Cubic CdNi3O4 from first principles

CdNi3O4 was built from CaNi3O4 (Pm-3n; itself a constructed crystal) by replacing Ca by Cd.

How was it computed?
The geometry is from r2SCAN (VASP, 520 eV cutoff) under symmetry constraints. Single-point runs followed with LDA+U (GPAW; U = 6.2 eV on Ni 3d). Values from PBEsol (VASP) and the machine-learned potential CHGNet 0.3.0 follow a separate relaxation.

Computing times, on virtual CPUs of a shared Intel Xeon server
Method | k-points | One run
r2SCAN (VASP) | 6×6×6 | not given
r2SCAN (GPAW) | 6×6×6 | 26 min on 6 CPUs
PBEsol (VASP) | 6×6×6 | not given
LDA+U (GPAW) | 6×6×6 | 4.7 min on 4 CPUs
OFR2 (VASP) | 6×6×6 | not given
SCAN (GPAW) | 6×6×6 | 27 min on 6 CPUs
HSE06 (VASP) | 3×3×3 | not given
HSE03 (VASP) | 3×3×3 | not given
CHGNet 0.3.0 | n/a | under 1 s on 1 CPU
PBEsol+DMFT (w2dynamics) | 8×8×8 | not given
One run is the wall time to compute the 16-atom cell from scratch, at fixed geometry with those k-points, plus any analysis of its bands, orbitals and charges, which differs between methods. DMFT's k-points and times are for primitive cells, which can have fewer atoms, and one run covers its bands and all the iterations of its loop.

The properties listed below are for a state with no moment on Ni. The density of states is a broadened average over interpolated bands, and can be 20% or more from the value at the Fermi level itself.

Where are the atoms?
data_CdNi3O4
_symmetry_space_group_name_H-M 'Pm-3n'
_symmetry_Int_Tables_number 223
_cell_length_a 5.419
_cell_length_b 5.419
_cell_length_c 5.419
_cell_angle_alpha 90
_cell_angle_beta 90
_cell_angle_gamma 90
loop_
_atom_site_label
_atom_site_fract_x
_atom_site_fract_y
_atom_site_fract_z
O1 0.25 0.25 0.25
Cd1 0 0 0
Ni1 0 0.5 0.25

What is known of its stability?
At 0 K, CHGNet 0.3.0 finds it unstable, with imaginary vibration at the zone centre (down to 128i cm⁻¹).

What does the calculation predict?
Property | Method and value
Band gap (eV) | r2SCAN gives 0.00, PBEsol gives 0.00, LDA+U gives 1.40
Formation energy (eV/atom) | r2SCAN gives −1.061, PBEsol gives −0.898
Volume per atom (Å³) | r2SCAN gives 9.95, PBEsol gives 9.84, CHGNet 0.3.0 gives 10.97
Bulk modulus (GPa) | CHGNet 0.3.0 gives 97
Density of states within 0.4 eV of E_F (states/eV per atom) | r2SCAN gives 0.32, PBEsol gives 0.41

It has no band gap in r2SCAN, and the states at the Fermi level are mainly Ni d. Dynamical mean-field theory (PBEsol+DMFT in w2dynamics; U = 8.9 eV and J = 0.93 eV on Ni d; a static U of 8 eV on O p) describes the paramagnet at 600 K. Such results depend on U and J, and a gap is typically 0.6 eV off. The paramagnet is an insulator, whose states are 51% Ni d just below the gap and 67% just above. It has a gap of about 1.0 eV and unscreened d moments of up to 1.8 μB.